Relaxed structures from a DFT study of the aqueous equilibrium [Au(H2O)2]⁺ + NO3⁻ ⇌ [Au(NO3)(H2O)] + H2O; ligand, in any protonation state: nitrate

They can include metastable forms and fragments. Learned potentials proposed many of the starting structures.

A dissolved species (1 Au, 2 H, 1 N and 4 O atoms, singlet), relaxed in B3LYP-D4 in a continuum of water:
8
pbc="F F F"
Au 0.028 -0.254 0.692
O 2.25 1.337 -2.312
N 1.288 0.927 -1.669
O 1.552 0.444 -0.48
O 0.13 0.948 -2.074
O -1.396 -0.98 2.02
H -2.244 -0.503 1.956
H -1.607 -1.919 1.866

A dissolved species with 12 outer waters (1 Au, 26 H, 1 N and 16 O atoms, singlet), relaxed in B3LYP-D4 in a continuum of water:
44
pbc="F F F"
Au 1 0.572 1.048
O 3.644 3.583 0.288
N 2.733 2.942 0.799
O 2.548 1.73 0.347
O 2.012 3.374 1.697
O -0.528 -0.606 1.732
H -1.374 -0.461 1.179
H -0.294 -1.591 1.691
O 2.358 0.895 -2.38
H 2.581 1.365 -1.555
H 2.503 -0.055 -2.151
O 2.754 -1.74 -1.668
H 1.898 -2.203 -1.472
H 3.269 -1.789 -0.848
O -4.231 0.483 2.614
H -3.412 0.752 3.092
H -4.59 -0.259 3.125
O -1.99 2.297 -0.55
H -1.534 2.689 0.233
H -1.289 2.011 -1.177
O 0.153 -3.108 1.514
H -0.548 -3.728 1.766
H 0.223 -3.173 0.526
O -1.522 -1.248 -1.905
H -2.051 -1.019 -1.114
H -1.089 -0.398 -2.159
O -0.959 3.32 1.816
H 0.014 3.312 1.791
H -1.198 2.622 2.466
O -2.694 -0.119 0.407
H -2.506 0.796 0.058
H -3.36 0.006 1.124
O -0.329 1.176 -2.505
H 0.663 1.092 -2.48
H -0.539 1.522 -3.386
O 0.381 -2.973 -1.184
H -0.347 -2.35 -1.476
H 0.268 -3.78 -1.708
O -1.721 1.223 3.543
H -1.203 0.482 3.166
H -1.468 1.273 4.477
O 3.981 -2.776 -3.935
H 3.564 -2.451 -3.103
H 4.229 -3.692 -3.744

A dissolved species with 12 outer waters (1 Au, 28 H and 14 O atoms, charge +1, singlet), relaxed in B3LYP-D4 in a continuum of water:
43
pbc="F F F"
Au 0.213 1.518 1.2
O 2.027 0.737 1.694
O -1.655 2.232 0.748
H 2.807 1.369 1.614
H 2.267 -0.057 1.112
H -2.325 1.495 0.922
H -1.716 2.427 -0.234
O -3.284 0.2 1.068
H -2.679 -0.573 1.103
H -3.88 0.142 1.855
O -1.158 -1.693 0.715
H -1.296 -1.611 -0.261
H -0.577 -0.944 0.934
O 0.274 0.672 -2.199
H 0.511 0.839 -1.27
H -0.373 -0.077 -2.151
O 1.088 -3.363 0.873
H 0.226 -2.891 0.804
H 1.046 -4.066 0.207
O -3.707 0.434 -1.679
H -3.725 0.366 -0.698
H -3.187 1.246 -1.849
O 5.288 -0.424 1.057
H 5.93 -0.574 0.347
H 4.457 -0.856 0.751
O -1.624 -1.273 -1.955
H -2.458 -0.729 -1.954
H -1.747 -1.975 -2.613
O 4.272 2.077 1.491
H 4.345 2.63 0.697
H 4.772 1.247 1.279
O -4.989 0.141 3.205
H -4.543 0.274 4.057
H -5.456 -0.704 3.305
O -1.79 2.511 -1.893
H -1.007 1.986 -2.181
H -1.723 3.375 -2.328
O 2.78 -1.3 0.252
H 2.708 -1.156 -0.725
H 2.227 -2.096 0.455
O 2.563 -0.89 -2.447
H 3.307 -0.386 -2.809
H 1.789 -0.283 -2.499

A dissolved species with 12 outer waters (24 H, 1 N and 15 O atoms, charge -1, singlet), relaxed in B3LYP-D4 in a continuum of water:
40
pbc="F F F"
O 0.416 2.431 -0.153
N 0.222 2.367 1.085
O 1.083 1.821 1.816
O -0.807 2.85 1.59
O 2.546 -0.568 1.308
H 2.887 -0.649 0.386
H 2.081 0.291 1.342
O -3.175 1.918 0.237
H -2.854 2.191 -0.648
H -2.483 2.275 0.827
O 0.709 -2.611 1.036
H 0.157 -2.333 0.259
H 1.331 -1.855 1.18
O 3.264 -1.088 -1.339
H 3.031 -2.04 -1.243
H 2.448 -0.657 -1.68
O -1.671 2.862 -1.982
H -1.843 3.801 -2.151
H -0.941 2.848 -1.322
O -0.44 1.446 -4.008
H -0.97 1.986 -3.374
H -1.077 0.844 -4.423
O -0.804 -1.808 -1.097
H -0.247 -1.055 -1.405
H -1.559 -1.399 -0.607
O 0.891 0.228 -1.918
H 0.485 0.617 -2.731
H 0.824 0.933 -1.245
O -2.828 -0.838 0.499
H -2.344 -0.997 1.344
H -2.941 0.138 0.428
O 2.573 -3.744 -0.72
H 1.887 -3.476 -0.063
H 2.088 -4.235 -1.4
O -1.324 -1.562 2.727
H -0.893 -0.817 3.207
H -0.596 -1.991 2.227
O -0.098 0.566 4.052
H 0.354 1.067 3.34
H 0.617 0.241 4.62

A dissolved species (1 Au, 2 H, 1 N and 4 O atoms, singlet), relaxed in B3LYP-D4 in a continuum of water:
8
pbc="F F F"
Au -0.5 -0.223 0.294
O 0.954 1.191 0.554
N 1.845 1.381 -0.387
O 1.801 0.707 -1.412
O 2.687 2.248 -0.17
O -2.014 -1.634 0.103
H -1.882 -2.399 0.692
H -2.891 -1.273 0.327

A dissolved species with 12 outer waters (1 Au, 26 H, 1 N and 16 O atoms, singlet), relaxed in B3LYP-D4 in a continuum of water:
44
pbc="F F F"
Au 0.246 -1.956 -1.136
O 2.083 -2.311 -1.993
N 2.942 -1.351 -2.147
O 2.624 -0.197 -1.833
O 4.039 -1.648 -2.604
O -1.625 -1.782 -0.317
H -1.731 -2.443 0.464
H -1.775 -0.866 0.074
O 0.404 1.638 -2.033
H 0.905 0.834 -2.249
H -0.555 1.429 -2.173
O 1.538 4.018 1.144
H 2.346 4.044 1.679
H 1.851 3.999 0.202
O -2.028 0.637 0.64
H -2.556 0.723 1.447
H -1.135 1.03 0.833
O 2.207 3.745 -1.497
H 3.029 3.203 -1.518
H 1.508 3.108 -1.755
O 0.182 -2.286 3.211
H 0.759 -1.667 2.695
H -0.185 -1.748 3.929
O 0.503 1.492 0.725
H 0.532 1.541 -0.262
H 0.838 2.373 1.022
O -1.796 -3.375 1.673
H -2.657 -3.245 2.136
H -1.104 -2.996 2.274
O 4.403 2.017 -1.595
H 4.857 1.939 -0.742
H 3.906 1.179 -1.69
O -3.062 -1.43 -2.731
H -2.701 -1.732 -1.872
H -4.021 -1.553 -2.659
O -2.29 1.202 -2.117
H -2.579 0.32 -2.443
H -2.358 1.119 -1.143
O 1.821 -0.67 1.743
H 2.578 -0.338 2.247
H 1.382 0.136 1.37
O -4.266 -3.049 2.892
H -4.203 -2.589 3.745
H -4.857 -2.492 2.362
